Relaxed surfaces of La2Ti3O7Se2 (Cmc21)

Miller indices refer to the conventional cell with roughly a = 30.0 Å, b = 5.6 Å, c = 5.5 Å. A slab's termination, or an adsorbate's site, needn't be the most stable one. Unless it was free, the lattice is the bulk crystal's, which may come from another functional.

A (100) slab (4 La, 14 O, 4 Se and 6 Ti atoms), relaxed in r2SCAN:
28
Lattice="5.5965 0 0 0 5.6188 0 0 0 28.4032" pbc="T T F"
Se 2.816 1.405 7.781
Se 0.018 4.214 7.781
La 0.004 1.389 8.895
La 2.802 4.23 8.895
O 1.44 2.797 10.437
O 4.238 2.822 10.437
O 1.466 0.039 10.535
O 4.264 5.58 10.535
Ti 2.69 1.447 10.879
Ti 5.488 4.172 10.879
O 2.812 1.674 12.655
O 0.014 3.945 12.655
O 5.138 0.62 14.202
Ti 3.332 0.885 14.202
Ti 0.534 4.734 14.202
O 2.34 4.999 14.202
O 2.812 1.674 15.749
O 0.014 3.945 15.749
Ti 2.69 1.447 17.524
Ti 5.488 4.172 17.524
O 1.466 0.039 17.868
O 4.264 5.58 17.868
O 1.44 2.797 17.967
O 4.238 2.822 17.967
La 0.004 1.389 19.508
La 2.802 4.23 19.508
Se 2.816 1.405 20.622
Se 0.018 4.214 20.622
